Relaxed crystal structures

BaSb3 (C2/m), relaxed in r2SCAN+rVV10:
{"group": "C2/m", "cell": {"a": 10.832, "b": 8.56, "c": 6.502, "beta": 112.53}, "sites": [["Ba", "4i", 0.1637, 0, 0.323], ["Sb", "4i", 0.4877, 0, 0.7732], ["Sb", "8j", 0.138, 0.2217, 0.7984]]}

Ba2Sb (I4/mmm), relaxed in r2SCAN+rVV10:
{"group": "I4/mmm", "cell": {"a": 5.195, "c": 18.938}, "sites": [["Ba", "4c", 0, 0.5, 0], ["Ba", "4e", 0, 0, 0.3197], ["Sb", "4e", 0, 0, 0.1339]]}

BaSb3 (Pm-3m), relaxed in r2SCAN+rVV10:
{"group": "Pm-3m", "cell": {"a": 4.952}, "sites": [["Ba", "1a", 0, 0, 0], ["Sb", "3c", 0, 0.5, 0.5]]}

Ba3Bi5Sb4 (P4/mmm), relaxed in r2SCAN+rVV10:
{"group": "P4/mmm", "cell": {"a": 5.092, "c": 14.841}, "sites": [["Ba", "1a", 0, 0, 0], ["Ba", "2g", 0, 0, 0.3251], ["Bi", "1c", 0.5, 0.5, 0], ["Bi", "2h", 0.5, 0.5, 0.33], ["Sb", "4i", 0, 0.5, 0.1632], ["Bi", "2e", 0, 0.5, 0.5]]}

BaNi2Sb2 (I4/mmm), relaxed in PBEsol:
{"group": "I4/mmm", "cell": {"a": 4.476, "c": 10.949}, "sites": [["Ba", "2a", 0, 0, 0], ["Ni", "4d", 0, 0.5, 0.25], ["Sb", "4e", 0, 0, 0.3546]]}

NaBaSb6 (Fm-3m), relaxed in PBEsol:
{"group": "Fm-3m", "cell": {"a": 9.613}, "sites": [["Ba", "4a", 0, 0, 0], ["Na", "4b", 0.5, 0.5, 0.5], ["Sb", "24d", 0, 0.25, 0.25]]}

BaSb2Te (P4/mmm), relaxed in PBEsol:
{"group": "P4/mmm", "cell": {"a": 4.761, "c": 5.282}, "sites": [["Ba", "1a", 0, 0, 0], ["Te", "1c", 0.5, 0.5, 0], ["Sb", "2e", 0, 0.5, 0.5]]}

BaNiSb3 (Pm-3m), relaxed in r2SCAN+rVV10:
{"group": "Pm-3m", "cell": {"a": 5.149}, "sites": [["Ba", "1a", 0, 0, 0], ["Ni", "1b", 0.5, 0.5, 0.5], ["Sb", "3c", 0, 0.5, 0.5]]}

BaNiSn3 (Pm-3m), relaxed in r2SCAN+rVV10:
{"group": "Pm-3m", "cell": {"a": 5.107}, "sites": [["Ba", "1a", 0, 0, 0], ["Ni", "1b", 0.5, 0.5, 0.5], ["Sn", "3c", 0, 0.5, 0.5]]}

BaSb8 (P4/mmm), relaxed in r2SCAN+rVV10:
{"group": "P4/mmm", "cell": {"a": 4.421, "c": 14.604}, "sites": [["Ba", "1a", 0, 0, 0], ["Sb", "4i", 0, 0.5, 0.1881], ["Sb", "4i", 0, 0.5, 0.3918]]}

BaZnSb8 (P4/nmm), relaxed in r2SCAN+rVV10:
{"group": "P4/nmm", "origin": 2, "cell": {"a": 4.386, "c": 30.447}, "sites": [["Ba", "2c", 0.25, 0.25, 0.3938], ["Zn", "2b", 0.75, 0.25, 0.5], ["Sb", "2c", 0.25, 0.25, 0.5532], ["Sb", "2a", 0.75, 0.25, 0], ["Sb", "4f", 0.75, 0.25, 0.1009], ["Sb", "4f", 0.75, 0.25, 0.2027], ["Sb", "4f", 0.75, 0.25, 0.3021]]}

BaZnSb8 (P4/nmm), relaxed in PBEsol:
{"group": "P4/nmm", "origin": 2, "cell": {"a": 4.365, "c": 30.19}, "sites": [["Ba", "2c", 0.25, 0.25, 0.3954], ["Zn", "2b", 0.75, 0.25, 0.5], ["Sb", "2c", 0.25, 0.25, 0.554], ["Sb", "2a", 0.75, 0.25, 0], ["Sb", "4f", 0.75, 0.25, 0.1015], ["Sb", "4f", 0.75, 0.25, 0.2038], ["Sb", "4f", 0.75, 0.25, 0.3038]]}
